Relaxed structures from a DFT study of Hf(MeCp)2Me(OMe) adsorbed on amorphous Si3N4 with 4.3 NH2 and 4.3 NH per nm²

They can include metastable forms and reference structures, such as a clean host or a free molecule. Learned potentials proposed many of the starting structures, and made any amorphous part.

A slab (C14H76HfN92OSi62), relaxed in r2SCAN+rVV10 with the first 78 atoms held:
246
Lattice="14.8504 0 0 -0.2059 15.6823 0 0 0 33" pbc="T T F"
H 13.02 4.703 5
H 5.492 12.544 5
H 11.577 2.737 5.169
H 2.224 5.796 5.18
H 4.048 10.578 5.169
H 9.546 13.637 5.18
H 4.895 0.087 5.398
H 6.408 2.757 5.417
H 12.217 7.928 5.398
H 13.73 10.598 5.417
H 0.223 4.558 5.589
H 7.545 12.399 5.589
H 4.157 3.87 5.727
H 11.479 11.711 5.727
H 0.017 7.137 5.786
H 7.34 14.978 5.786
Si 12.192 3.86 5.898
Si 4.664 11.701 5.898
H 9.923 7.277 6.009
H 2.395 15.118 6.009
H 13.265 0.943 6.179
H 5.737 8.784 6.179
N 12.342 7.451 6.282
N 4.814 15.292 6.282
H 1.965 1.413 6.474
N 8.97 2.868 6.483
N 0.587 4.529 6.536
Si 2.178 5.07 6.478
H 9.287 9.254 6.474
N 1.441 10.709 6.483
N 7.909 12.37 6.536
Si 9.501 12.911 6.478
N 3.631 4.099 6.553
H 8.647 6.42 6.608
H 5.314 6.986 6.606
N 10.953 11.94 6.553
H 1.118 14.262 6.608
H 12.636 14.827 6.606
Si 7.124 2.7 6.714
N 10.98 4.927 6.706
Si 14.446 10.541 6.714
N 3.452 12.768 6.706
N 5.484 6.014 6.828
N 12.807 13.855 6.828
Si 10.975 6.671 6.867
Si 13.918 7.426 6.882
Si 3.447 14.512 6.867
Si 6.389 15.267 6.882
N 8.33 5.551 7.019
N 0.802 13.392 7.019
N 13.073 3.293 7.276
N 5.545 11.134 7.276
N 2.119 1.667 7.433
Si 9.514 4.366 7.401
N 9.441 9.508 7.433
Si 1.986 12.207 7.401
N 6.909 1.189 7.522
Si 13.011 1.568 7.501
N 14.232 9.03 7.522
Si 5.483 9.409 7.501
Si 4.238 5.205 7.707
Si 11.56 13.046 7.707
Si 14.318 4.451 7.774
Si 6.811 5.541 7.783
N 2.79 6.118 7.84
Si 6.79 12.292 7.774
Si 14.133 13.382 7.783
N 10.112 13.959 7.84
Si 9.845 1.893 7.914
N 6.641 3.792 7.904
Si 2.317 9.735 7.914
N 13.963 11.633 7.904
N 11.346 1.037 7.985
N 3.818 8.878 7.985
N 14.023 6.166 8.137
N 6.495 14.007 8.137
N 10.729 7.092 8.543
N 3.201 14.934 8.543
Si 3.139 1.027 8.628
N 14.388 1.172 8.561
Si 0.963 2.196 8.616
Si 10.459 8.866 8.629
N 6.858 9.009 8.563
Si 8.284 10.033 8.617
N 9.859 3.39 8.786
Si 2.9 7.545 8.839
N 2.332 11.232 8.789
Si 10.224 15.386 8.838
N 9.028 0.709 8.892
N 1.498 8.552 8.892
N 4.624 1.683 8.999
Si 5.543 3.096 9.04
N 0.451 3.793 8.995
N 11.943 9.525 8.993
Si 12.861 10.937 9.037
N 7.774 11.632 8.994
Si 7.383 1.085 9.216
Si 14.702 8.924 9.219
N 4.678 4.534 9.344
N 6.419 6.384 9.317
N 11.999 12.377 9.343
N 13.74 14.232 9.312
N 2.15 1.869 9.807
Si 13.797 6.34 9.822
N 9.467 9.702 9.813
Si 6.272 14.186 9.822
Si 14.515 0.034 9.896
Si 6.982 7.872 9.899
N 6.791 2.484 10.095
Si 11.023 6.257 10.096
N 14.092 10.317 10.107
Si 3.496 14.101 10.099
N 6.36 0.113 10.255
N 12.506 5.319 10.258
N 13.677 7.948 10.251
N 4.982 13.168 10.267
Si 10.185 3.414 10.447
Si 5.721 5.367 10.512
N 3.514 7.369 10.46
Si 2.654 11.258 10.453
Si 13.046 13.214 10.506
N 10.84 15.206 10.459
Si 4.927 1.013 10.616
Si 0.706 4.34 10.62
N 0.389 5.974 10.596
N 8.421 7.307 10.619
Si 12.254 8.86 10.613
Si 8.028 12.183 10.617
N 7.72 13.818 10.589
N 0.902 15.154 10.611
N 11.711 2.652 10.815
N 9.953 5.092 10.753
N 4.18 10.505 10.839
N 2.428 12.937 10.757
N 11.076 7.671 11.135
N 3.549 15.513 11.142
N 2.309 4.33 11.24
N 9.63 12.167 11.243
N 13.69 0.742 11.268
Si 11.939 0.944 11.271
Si 2.692 2.664 11.262
N 6.158 8.586 11.269
Si 4.405 8.788 11.279
Si 10.008 10.5 11.268
Si 12.737 3.972 11.381
N 7.165 4.752 11.381
Si 8.522 5.78 11.426
Si 5.209 11.828 11.398
N 14.492 12.6 11.357
Si 0.993 13.628 11.418
N 9.087 2.654 11.518
Si 7.448 3.068 11.542
Si 3.102 5.924 11.544
H 0.526 6.461 11.476
N 1.55 10.495 11.516
Si -0.086 10.917 11.546
Si 10.429 13.76 11.543
H 7.853 14.305 11.469
N 4.342 2.337 11.585
N 14.401 3.459 11.574
N 11.649 10.162 11.598
N 6.872 11.308 11.573
Si 2.144 0.119 11.839
Si 9.465 7.953 11.837
N 4.754 5.661 11.899
N 12.08 13.495 11.896
Si 14.695 1.88 12.225
H 9.498 2.048 12.22
Si 7.155 9.728 12.222
H 1.959 9.903 12.232
N 1.622 1.703 12.316
N 8.934 9.537 12.326
H 12.165 10.523 12.394
H 4.797 2.598 12.453
H 5.083 5.176 12.722
H 12.418 13.026 12.724
N 2.136 6.47 12.845
N 9.472 14.31 12.848
N 11.329 0.93 12.904
N 12.304 4.558 12.928
N 9.018 6.629 12.879
N 3.794 8.758 12.908
N 1.465 14.483 12.874
N 6.751 2.498 13.032
N 14.043 10.406 13.034
N 4.785 12.44 12.951
H 3.888 12.896 13.035
H 11.414 5.01 13.074
H 6.831 1.505 13.221
H 2.155 7.415 13.193
H 9.489 15.258 13.188
H 14.001 9.423 13.278
H 11.576 0.092 13.42
H 11.738 1.71 13.412
H 1.628 5.814 13.414
H 4.036 7.912 13.413
H 4.211 9.527 13.425
H 8.918 13.666 13.388
H 12.223 7.087 13.504
H 9.616 6.238 13.597
H 2.019 14.105 13.629
H 12.575 4.033 13.746
H 4.97 11.844 13.745
N 14.049 1.824 13.831
H 7.079 3.002 13.847
N 6.477 9.707 13.815
H 14.33 10.927 13.852
H 13.922 0.881 14.179
H 10.003 3.751 14.234
H 6.38 8.785 14.225
H 11.11 9.384 14.335
H 14.294 5.567 14.393
H 14.633 2.318 14.496
C 12.398 7.571 14.455
H 6.988 10.282 14.475
C 11.799 8.775 14.902
H 8.801 8.879 15.031
C 9.896 4.141 15.255
H 7.915 6.398 15.341
H 8.828 4.324 15.438
O 10.657 5.298 15.426
C 14.08 5.839 15.428
C 13.252 7.085 15.474
H 10.227 3.359 15.949
H 13.561 4.988 15.88
H 0.168 5.978 15.969
C 8.816 8.325 15.958
C 8.336 7.005 16.131
C 12.304 9.053 16.196
Hf 10.849 7.002 16.375
C 13.183 8.006 16.551
H 12.059 9.908 16.808
C 9.31 8.766 17.213
H 9.724 9.739 17.427
C 8.552 6.609 17.47
H 13.721 7.917 17.483
H 7.272 4.902 17.657
H 8.971 4.537 17.938
H 12.605 5.552 18.046
C 8.196 5.293 18.086
C 9.162 7.705 18.133
C 11.686 6.106 18.268
H 10.979 5.397 18.712
H 11.935 6.835 19.046
H 8.05 5.399 19.162
H 9.457 7.717 19.171

A slab (C14H76HfN92OSi62), relaxed in r2SCAN+rVV10 with the first 78 atoms held:
246
Lattice="14.8504 0 0 -0.2059 15.6823 0 0 0 33" pbc="T T F"
H 13.02 4.703 5
H 5.492 12.544 5
H 11.577 2.737 5.169
H 2.224 5.796 5.18
H 4.048 10.578 5.169
H 9.546 13.637 5.18
H 4.895 0.087 5.398
H 6.408 2.757 5.417
H 12.217 7.928 5.398
H 13.73 10.598 5.417
H 0.223 4.558 5.589
H 7.545 12.399 5.589
H 4.157 3.87 5.727
H 11.479 11.711 5.727
H 0.017 7.137 5.786
H 7.34 14.978 5.786
Si 12.192 3.86 5.898
Si 4.664 11.701 5.898
H 9.923 7.277 6.009
H 2.395 15.118 6.009
H 13.265 0.943 6.179
H 5.737 8.784 6.179
N 12.342 7.451 6.282
N 4.814 15.292 6.282
H 1.965 1.413 6.474
N 8.97 2.868 6.483
N 0.587 4.529 6.536
Si 2.178 5.07 6.478
H 9.287 9.254 6.474
N 1.441 10.709 6.483
N 7.909 12.37 6.536
Si 9.501 12.911 6.478
N 3.631 4.099 6.553
H 8.647 6.42 6.608
H 5.314 6.986 6.606
N 10.953 11.94 6.553
H 1.118 14.262 6.608
H 12.636 14.827 6.606
Si 7.124 2.7 6.714
N 10.98 4.927 6.706
Si 14.446 10.541 6.714
N 3.452 12.768 6.706
N 5.484 6.014 6.828
N 12.807 13.855 6.828
Si 10.975 6.671 6.867
Si 13.918 7.426 6.882
Si 3.447 14.512 6.867
Si 6.389 15.267 6.882
N 8.33 5.551 7.019
N 0.802 13.392 7.019
N 13.073 3.293 7.276
N 5.545 11.134 7.276
N 2.119 1.667 7.433
Si 9.514 4.366 7.401
N 9.441 9.508 7.433
Si 1.986 12.207 7.401
N 6.909 1.189 7.522
Si 13.011 1.568 7.501
N 14.232 9.03 7.522
Si 5.483 9.409 7.501
Si 4.238 5.205 7.707
Si 11.56 13.046 7.707
Si 14.318 4.451 7.774
Si 6.811 5.541 7.783
N 2.79 6.118 7.84
Si 6.79 12.292 7.774
Si 14.133 13.382 7.783
N 10.112 13.959 7.84
Si 9.845 1.893 7.914
N 6.641 3.792 7.904
Si 2.317 9.735 7.914
N 13.963 11.633 7.904
N 11.346 1.037 7.985
N 3.818 8.878 7.985
N 14.023 6.166 8.137
N 6.495 14.007 8.137
N 10.729 7.092 8.543
N 3.201 14.934 8.543
Si 3.139 1.026 8.628
N 14.387 1.169 8.56
Si 0.962 2.194 8.616
Si 10.46 8.867 8.626
N 6.86 9.009 8.56
Si 8.284 10.035 8.615
N 9.862 3.391 8.788
Si 2.902 7.546 8.838
N 2.332 11.233 8.789
Si 10.224 15.386 8.839
N 9.028 0.709 8.891
N 1.5 8.552 8.893
N 4.623 1.684 8.998
Si 5.542 3.095 9.039
N 0.447 3.791 8.997
N 11.947 9.521 8.987
Si 12.862 10.936 9.035
N 7.77 11.632 8.997
Si 7.381 1.084 9.216
Si 14.704 8.926 9.216
N 4.679 4.535 9.342
N 6.422 6.385 9.315
N 11.999 12.376 9.343
N 13.741 14.229 9.315
N 2.148 1.865 9.807
Si 13.799 6.344 9.823
N 9.472 9.708 9.805
Si 6.269 14.184 9.823
Si 14.514 0.033 9.897
Si 6.988 7.872 9.897
N 6.789 2.482 10.095
Si 11.019 6.262 10.102
N 14.104 10.323 10.095
Si 3.494 14.101 10.101
N 6.357 0.111 10.254
N 12.508 5.329 10.273
N 13.68 7.954 10.256
N 4.979 13.166 10.27
Si 10.183 3.417 10.451
Si 5.725 5.367 10.509
N 3.519 7.37 10.457
Si 2.657 11.259 10.451
Si 13.044 13.211 10.509
N 10.839 15.21 10.46
Si 4.927 1.014 10.615
Si 0.707 4.344 10.618
N 0.394 5.978 10.591
N 8.431 7.308 10.612
Si 12.248 8.857 10.606
Si 8.025 12.182 10.621
N 7.715 13.817 10.593
N 0.898 15.152 10.616
N 11.71 2.663 10.837
N 9.955 5.094 10.764
N 4.182 10.504 10.832
N 2.426 12.937 10.761
N 11.074 7.676 11.141
N 3.546 15.514 11.142
N 2.311 4.33 11.233
N 9.629 12.171 11.241
N 13.691 0.75 11.267
Si 11.939 0.946 11.276
Si 2.691 2.664 11.26
N 6.161 8.587 11.264
Si 4.411 8.788 11.274
Si 10.01 10.504 11.258
Si 12.738 3.985 11.395
N 7.166 4.751 11.374
Si 8.518 5.784 11.43
Si 5.208 11.825 11.399
N 14.489 12.597 11.37
Si 0.992 13.627 11.426
N 9.085 2.65 11.516
Si 7.447 3.067 11.541
Si 3.11 5.921 11.538
H 0.551 6.466 11.467
N 1.556 10.498 11.52
Si -0.082 10.914 11.536
Si 10.425 13.762 11.544
H 7.847 14.303 11.473
N 4.339 2.336 11.584
N 14.4 3.472 11.582
N 11.654 10.17 11.58
N 6.87 11.306 11.582
Si 2.142 0.12 11.84
Si 9.46 7.959 11.847
N 4.76 5.659 11.896
N 12.077 13.496 11.897
Si 14.695 1.888 12.224
H 9.498 2.059 12.229
Si 7.164 9.723 12.225
H 1.964 9.89 12.221
N 1.618 1.705 12.315
N 8.937 9.547 12.311
H 4.799 2.601 12.449
H 12.157 10.516 12.389
H 5.092 5.185 12.723
H 12.413 13.032 12.729
N 2.14 6.472 12.827
N 9.467 14.309 12.849
N 11.337 0.916 12.91
N 8.981 6.646 12.879
N 3.804 8.77 12.908
N 1.466 14.484 12.88
N 6.747 2.502 13.03
N 12.298 4.575 12.963
H 11.347 4.912 13.047
N 14.043 10.352 13.007
N 4.784 12.414 12.96
H 3.866 12.816 13.08
H 6.839 1.514 13.234
H 2.184 7.41 13.19
H 14.053 9.356 13.188
H 9.49 15.254 13.196
H 11.58 0.067 13.41
H 11.757 1.681 13.429
H 1.65 5.825 13.423
H 4.042 7.928 13.421
H 4.218 9.545 13.419
H 8.929 13.66 13.398
H 11.806 8.324 13.642
H 2.03 14.108 13.628
H 12.524 3.947 13.725
H 9.504 6.31 13.674
N 14.046 1.837 13.833
H 7.042 3.025 13.844
N 6.526 9.65 13.835
H 5.047 11.842 13.751
H 14.112 6.88 13.854
H 14.334 10.828 13.851
H 13.929 0.893 14.184
H 6.389 8.7 14.16
H 10.127 10.953 14.416
H 14.64 2.332 14.489
H 7.134 10.11 14.504
H 11.886 11.091 14.523
H 0.929 8.877 14.641
C 11.488 8.267 14.674
C 14.528 7.036 14.841
H 11.581 6.081 15.076
C 10.99 10.791 15.07
C 0.556 8.068 15.256
C 11.331 7.071 15.426
C 11.06 9.358 15.476
H 14.105 12.145 15.721
H 0.661 11.058 15.831
H 10.896 11.44 15.942
H 13.694 5.306 15.968
C 14.308 6.194 15.959
C 14.561 11.338 16.311
O 13.699 10.257 16.421
Hf 13.211 8.381 16.465
C 0.869 7.883 16.622
C 10.877 7.422 16.709
C 10.719 8.835 16.739
H 2.404 9.36 16.834
C 0.18 6.721 17.052
H -0.052 11.746 17.3
H 10.695 6.75 17.533
C 1.747 8.756 17.461
H 10.4 9.417 17.591
H 0.207 6.314 18.051
H 2.371 8.155 18.124
H 1.169 9.439 18.09
C 13.096 8.208 18.711
H 12.796 7.221 19.076
H 12.368 8.927 19.101
H 14.061 8.438 19.176

A slab (C14H76HfN92OSi62), relaxed in r2SCAN+rVV10 with the first 78 atoms held:
246
Lattice="14.8504 0 0 -0.2059 15.6823 0 0 0 33" pbc="T T F"
H 13.02 4.703 5
H 5.492 12.544 5
H 11.577 2.737 5.169
H 2.224 5.796 5.18
H 4.048 10.578 5.169
H 9.546 13.637 5.18
H 4.895 0.087 5.398
H 6.408 2.757 5.417
H 12.217 7.928 5.398
H 13.73 10.598 5.417
H 0.223 4.558 5.589
H 7.545 12.399 5.589
H 4.157 3.87 5.727
H 11.479 11.711 5.727
H 0.017 7.137 5.786
H 7.34 14.978 5.786
Si 12.192 3.86 5.898
Si 4.664 11.701 5.898
H 9.923 7.277 6.009
H 2.395 15.118 6.009
H 13.265 0.943 6.179
H 5.737 8.784 6.179
N 12.342 7.451 6.282
N 4.814 15.292 6.282
H 1.965 1.413 6.474
N 8.97 2.868 6.483
N 0.587 4.529 6.536
Si 2.178 5.07 6.478
H 9.287 9.254 6.474
N 1.441 10.709 6.483
N 7.909 12.37 6.536
Si 9.501 12.911 6.478
N 3.631 4.099 6.553
H 8.647 6.42 6.608
H 5.314 6.986 6.606
N 10.953 11.94 6.553
H 1.118 14.262 6.608
H 12.636 14.827 6.606
Si 7.124 2.7 6.714
N 10.98 4.927 6.706
Si 14.446 10.541 6.714
N 3.452 12.768 6.706
N 5.484 6.014 6.828
N 12.807 13.855 6.828
Si 10.975 6.671 6.867
Si 13.918 7.426 6.882
Si 3.447 14.512 6.867
Si 6.389 15.267 6.882
N 8.33 5.551 7.019
N 0.802 13.392 7.019
N 13.073 3.293 7.276
N 5.545 11.134 7.276
N 2.119 1.667 7.433
Si 9.514 4.366 7.401
N 9.441 9.508 7.433
Si 1.986 12.207 7.401
N 6.909 1.189 7.522
Si 13.011 1.568 7.501
N 14.232 9.03 7.522
Si 5.483 9.409 7.501
Si 4.238 5.205 7.707
Si 11.56 13.046 7.707
Si 14.318 4.451 7.774
Si 6.811 5.541 7.783
N 2.79 6.118 7.84
Si 6.79 12.292 7.774
Si 14.133 13.382 7.783
N 10.112 13.959 7.84
Si 9.845 1.893 7.914
N 6.641 3.792 7.904
Si 2.317 9.735 7.914
N 13.963 11.633 7.904
N 11.346 1.037 7.985
N 3.818 8.878 7.985
N 14.023 6.166 8.137
N 6.495 14.007 8.137
N 10.729 7.092 8.543
N 3.201 14.934 8.543
Si 3.138 1.026 8.629
N 14.387 1.169 8.56
Si 0.962 2.194 8.616
Si 10.46 8.867 8.629
N 6.859 9.009 8.562
Si 8.285 10.034 8.616
N 9.862 3.391 8.788
Si 2.901 7.546 8.838
N 2.333 11.232 8.787
Si 10.225 15.386 8.839
N 9.028 0.709 8.891
N 1.499 8.55 8.889
N 4.623 1.684 8.996
Si 5.542 3.096 9.038
N 0.449 3.791 8.996
N 11.944 9.525 8.998
Si 12.863 10.937 9.038
N 7.773 11.632 8.994
Si 7.383 1.085 9.216
Si 14.704 8.926 9.217
N 4.678 4.534 9.344
N 6.422 6.384 9.317
N 11.999 12.375 9.344
N 13.737 14.227 9.315
N 2.149 1.867 9.809
Si 13.797 6.343 9.822
N 9.47 9.707 9.809
Si 6.272 14.185 9.823
Si 14.512 0.031 9.894
Si 6.986 7.872 9.899
N 6.788 2.483 10.094
Si 11.022 6.26 10.101
N 14.105 10.322 10.096
Si 3.494 14.099 10.098
N 6.359 0.112 10.255
N 12.507 5.324 10.269
N 13.679 7.952 10.253
N 4.982 13.167 10.268
Si 10.185 3.417 10.451
Si 5.721 5.368 10.512
N 3.517 7.369 10.458
Si 2.654 11.257 10.45
Si 13.045 13.208 10.512
N 10.84 15.211 10.46
Si 4.927 1.014 10.611
Si 0.705 4.341 10.62
N 0.392 5.975 10.593
N 8.426 7.308 10.62
Si 12.25 8.857 10.614
Si 8.029 12.182 10.617
N 7.717 13.816 10.591
N 0.898 15.149 10.606
N 11.711 2.662 10.836
N 9.953 5.094 10.761
N 4.182 10.501 10.828
N 2.428 12.935 10.758
N 11.075 7.673 11.141
N 3.547 15.515 11.131
N 2.309 4.331 11.24
N 9.632 12.171 11.241
N 13.691 0.745 11.266
Si 11.94 0.946 11.275
Si 2.692 2.665 11.262
N 6.161 8.586 11.268
Si 4.409 8.787 11.274
Si 10.014 10.504 11.264
Si 12.739 3.983 11.399
N 7.163 4.751 11.381
Si 8.519 5.783 11.429
Si 5.21 11.82 11.387
N 14.49 12.592 11.373
Si 0.993 13.625 11.426
N 9.085 2.651 11.516
Si 7.447 3.067 11.54
Si 3.103 5.925 11.543
H 0.526 6.466 11.47
N 1.554 10.487 11.508
Si -0.083 10.905 11.543
Si 10.428 13.763 11.542
H 7.86 14.302 11.471
N 4.34 2.333 11.586
N 14.402 3.463 11.58
N 11.663 10.176 11.59
N 6.874 11.303 11.573
Si 2.142 0.118 11.827
Si 9.466 7.958 11.842
N 4.754 5.661 11.898
N 12.079 13.501 11.902
Si 14.695 1.88 12.225
H 9.496 2.056 12.227
Si 7.166 9.724 12.223
H 1.968 9.93 12.247
N 1.622 1.703 12.317
N 8.941 9.543 12.318
H 4.806 2.604 12.445
H 12.122 10.455 12.451
H 5.087 5.186 12.725
H 12.409 13.007 12.718
N 9.453 14.319 12.835
N 11.339 0.919 12.911
N 2.149 6.471 12.85
N 8.998 6.64 12.882
N 3.804 8.762 12.906
N 1.479 14.488 12.87
N 6.75 2.485 13.028
N 12.319 4.579 12.959
N 14.072 10.316 13.027
N 4.793 12.401 12.953
H 11.406 4.994 13.073
H 14.057 9.306 13.127
H 3.879 12.808 13.094
H 6.863 1.494 13.213
H 2.148 7.424 13.178
H 9.517 15.256 13.2
H 11.605 0.082 13.42
H 11.737 1.702 13.421
H 1.581 5.831 13.378
H 4.043 7.92 13.418
H 4.204 9.54 13.421
H 8.962 13.662 13.419
H 9.562 6.264 13.629
H 2.074 14.125 13.605
H 5.018 11.779 13.718
H 4.911 14.972 13.689
N 14.053 1.818 13.834
H 7.061 2.996 13.845
H 12.568 4.002 13.75
N 6.519 9.674 13.834
H 14.554 10.691 13.838
H 3.902 0.514 14.113
H 13.891 0.879 14.176
H 6.385 8.728 14.175
H 2.661 11.309 14.449
H 14.646 2.29 14.506
H 7.125 10.148 14.494
H 1.143 12.212 14.492
C 4.355 15.42 14.52
H 6.128 13.215 14.963
C 1.918 11.755 15.118
H 0.25 14.572 15.146
H 5.268 0.224 15.204
O 3.62 14.439 15.19
H 1.95 1.08 15.256
H 1.452 10.929 15.666
H 4.711 10.81 15.826
C 6.378 13.241 16.026
H 7.296 12.664 16.172
C 0.568 14.471 16.175
C 2.035 1.038 16.343
H 6.596 14.273 16.3
Hf 2.802 13.308 16.517
H 3.071 1.255 16.613
C 4.575 11.482 16.662
H 1.416 1.839 16.76
H 14.58 12.496 16.782
C 5.282 12.684 16.874
C 1.38 15.396 16.864
C 0.316 13.367 17.031
C 3.677 11.286 17.747
H 3.003 10.45 17.866
C 4.776 13.261 18.067
C 1.677 14.834 18.133
C 0.985 13.595 18.244
H 5.112 14.191 18.502
C 3.817 12.376 18.624
H 2.277 15.298 18.903
H 0.984 12.939 19.101
H 3.281 12.527 19.547

A slab (C14H76HfN92OSi62), relaxed in r2SCAN+rVV10 with the first 78 atoms held:
246
Lattice="14.8504 0 0 -0.2059 15.6823 0 0 0 33" pbc="T T F"
H 13.02 4.703 5
H 5.492 12.544 5
H 11.577 2.737 5.169
H 2.224 5.796 5.18
H 4.048 10.578 5.169
H 9.546 13.637 5.18
H 4.895 0.087 5.398
H 6.408 2.757 5.417
H 12.217 7.928 5.398
H 13.73 10.598 5.417
H 0.223 4.558 5.589
H 7.545 12.399 5.589
H 4.157 3.87 5.727
H 11.479 11.711 5.727
H 0.017 7.137 5.786
H 7.34 14.978 5.786
Si 12.192 3.86 5.898
Si 4.664 11.701 5.898
H 9.923 7.277 6.009
H 2.395 15.118 6.009
H 13.265 0.943 6.179
H 5.737 8.784 6.179
N 12.342 7.451 6.282
N 4.814 15.292 6.282
H 1.965 1.413 6.474
N 8.97 2.868 6.483
N 0.587 4.529 6.536
Si 2.178 5.07 6.478
H 9.287 9.254 6.474
N 1.441 10.709 6.483
N 7.909 12.37 6.536
Si 9.501 12.911 6.478
N 3.631 4.099 6.553
H 8.647 6.42 6.608
H 5.314 6.986 6.606
N 10.953 11.94 6.553
H 1.118 14.262 6.608
H 12.636 14.827 6.606
Si 7.124 2.7 6.714
N 10.98 4.927 6.706
Si 14.446 10.541 6.714
N 3.452 12.768 6.706
N 5.484 6.014 6.828
N 12.807 13.855 6.828
Si 10.975 6.671 6.867
Si 13.918 7.426 6.882
Si 3.447 14.512 6.867
Si 6.389 15.267 6.882
N 8.33 5.551 7.019
N 0.802 13.392 7.019
N 13.073 3.293 7.276
N 5.545 11.134 7.276
N 2.119 1.667 7.433
Si 9.514 4.366 7.401
N 9.441 9.508 7.433
Si 1.986 12.207 7.401
N 6.909 1.189 7.522
Si 13.011 1.568 7.501
N 14.232 9.03 7.522
Si 5.483 9.409 7.501
Si 4.238 5.205 7.707
Si 11.56 13.046 7.707
Si 14.318 4.451 7.774
Si 6.811 5.541 7.783
N 2.79 6.118 7.84
Si 6.79 12.292 7.774
Si 14.133 13.382 7.783
N 10.112 13.959 7.84
Si 9.845 1.893 7.914
N 6.641 3.792 7.904
Si 2.317 9.735 7.914
N 13.963 11.633 7.904
N 11.346 1.037 7.985
N 3.818 8.878 7.985
N 14.023 6.166 8.137
N 6.495 14.007 8.137
N 10.729 7.092 8.543
N 3.201 14.934 8.543
Si 3.14 1.027 8.627
N 14.391 1.175 8.554
Si 0.965 2.199 8.615
Si 10.461 8.867 8.63
N 6.859 9.01 8.561
Si 8.285 10.034 8.617
N 9.859 3.391 8.787
Si 2.9 7.546 8.838
N 2.331 11.232 8.79
Si 10.224 15.385 8.837
N 9.029 0.709 8.892
N 1.498 8.552 8.892
N 4.626 1.682 8.997
Si 5.544 3.095 9.04
N 0.443 3.792 9.004
N 11.944 9.525 8.998
Si 12.861 10.938 9.039
N 7.771 11.632 8.996
Si 7.383 1.084 9.216
Si 14.702 8.928 9.22
N 4.677 4.533 9.343
N 6.417 6.386 9.316
N 11.999 12.379 9.341
N 13.733 14.242 9.304
N 2.154 1.875 9.804
Si 13.8 6.343 9.824
N 9.469 9.706 9.81
Si 6.273 14.184 9.823
Si 14.516 0.039 9.887
Si 6.982 7.874 9.896
N 6.792 2.482 10.094
Si 11.025 6.26 10.1
N 14.095 10.321 10.105
Si 3.498 14.101 10.099
N 6.36 0.111 10.254
N 12.511 5.324 10.278
N 13.679 7.95 10.252
N 4.982 13.165 10.268
Si 10.183 3.415 10.447
Si 5.722 5.367 10.509
N 3.514 7.37 10.461
Si 2.65 11.258 10.454
Si 13.04 13.225 10.5
N 10.84 15.207 10.457
Si 4.929 1.014 10.614
Si 0.703 4.342 10.628
N 0.393 5.975 10.595
N 8.424 7.308 10.612
Si 12.255 8.86 10.619
Si 8.027 12.18 10.62
N 7.718 13.816 10.591
N 0.905 15.162 10.601
N 11.71 2.657 10.819
N 9.956 5.094 10.758
N 4.176 10.505 10.84
N 2.429 12.939 10.758
N 11.074 7.673 11.136
N 3.55 15.515 11.14
N 2.309 4.333 11.243
N 9.63 12.168 11.242
N 13.69 0.75 11.253
Si 11.939 0.944 11.266
Si 2.696 2.668 11.259
N 6.158 8.587 11.266
Si 4.408 8.79 11.278
Si 10.014 10.502 11.267
N 14.492 12.616 11.335
Si 12.732 3.972 11.396
N 7.165 4.751 11.373
Si 8.518 5.783 11.419
Si 5.208 11.826 11.4
Si 0.993 13.637 11.408
N 9.087 2.656 11.52
Si 7.448 3.067 11.542
Si 3.109 5.923 11.539
H 0.559 6.48 11.46
N 1.542 10.498 11.516
Si -0.093 10.936 11.541
Si 10.427 13.761 11.542
H 7.853 14.302 11.471
N 4.344 2.34 11.581
N 14.399 3.469 11.602
N 11.653 10.165 11.598
N 6.871 11.304 11.58
Si 2.145 0.124 11.833
Si 9.464 7.959 11.832
N 4.758 5.66 11.899
N 12.079 13.502 11.896
Si 14.698 1.872 12.226
H 9.499 2.053 12.224
Si 7.164 9.723 12.225
H 1.948 9.927 12.249
N 1.624 1.708 12.311
N 8.938 9.54 12.318
H 12.155 10.492 12.42
H 4.798 2.594 12.452
H 5.087 5.168 12.717
H 12.41 12.999 12.708
N 2.137 6.481 12.833
N 9.464 14.312 12.843
N 11.331 0.923 12.898
N 8.997 6.639 12.873
N 3.812 8.76 12.916
N 1.46 14.489 12.867
N 6.747 2.501 13.03
N 12.274 4.53 12.966
N 14.026 10.48 13.036
N 4.788 12.425 12.957
H 11.316 4.834 13.079
H 3.877 12.848 13.068
H 6.833 1.51 13.227
H 2.194 7.426 13.181
H 9.488 15.257 13.189
H 14.066 9.511 13.331
H 11.572 0.079 13.408
H 11.742 1.696 13.414
H 4.085 7.922 13.419
H 4.217 9.542 13.423
H 8.928 13.663 13.395
H 1.712 5.819 13.461
H 14.291 6.648 13.456
H 9.557 6.248 13.616
H 2.014 14.112 13.621
H 12.553 3.943 13.742
N 14.061 1.742 13.828
H 7.053 3.015 13.847
H 11.74 7.224 13.814
N 6.519 9.663 13.834
H 14.304 11.056 13.819
H 5.029 11.85 13.752
H 13.875 0.781 14.089
C 13.914 7.332 14.2
H 6.4 8.718 14.179
H 0.038 4.484 14.435
C 12.549 7.645 14.392
H 14.671 2.138 14.534
H 7.108 10.155 14.496
C 14.664 8.086 15.142
H 0.888 8.098 15.248
H 10.395 9.166 15.183
C 12.435 8.58 15.444
C -0.023 4.566 15.513
H 10.046 4.87 15.46
H 9.916 6.639 15.646
C 13.748 8.844 15.911
H 13.057 3.299 15.987
H 1.674 5.913 16.048
C 11.167 9.186 15.955
C 10.228 5.712 16.145
H 11.325 10.226 16.246
C 13.866 3.926 16.333
C 0.831 5.316 16.36
Hf 13.382 6.394 16.426
O 11.559 5.756 16.531
H 14.001 9.513 16.719
H 10.781 8.658 16.832
H 9.582 5.571 17.019
C 14.097 4.292 17.677
C 0.372 5.158 17.684
C 13.371 7.405 18.442
H 12.596 8.178 18.476
H 0.795 5.618 18.564
H 12.237 3.939 18.685
H 14.314 7.885 18.724
C 13.31 3.835 18.86
H 13.51 2.783 19.078
H 13.133 6.677 19.224
H 13.566 4.412 19.748
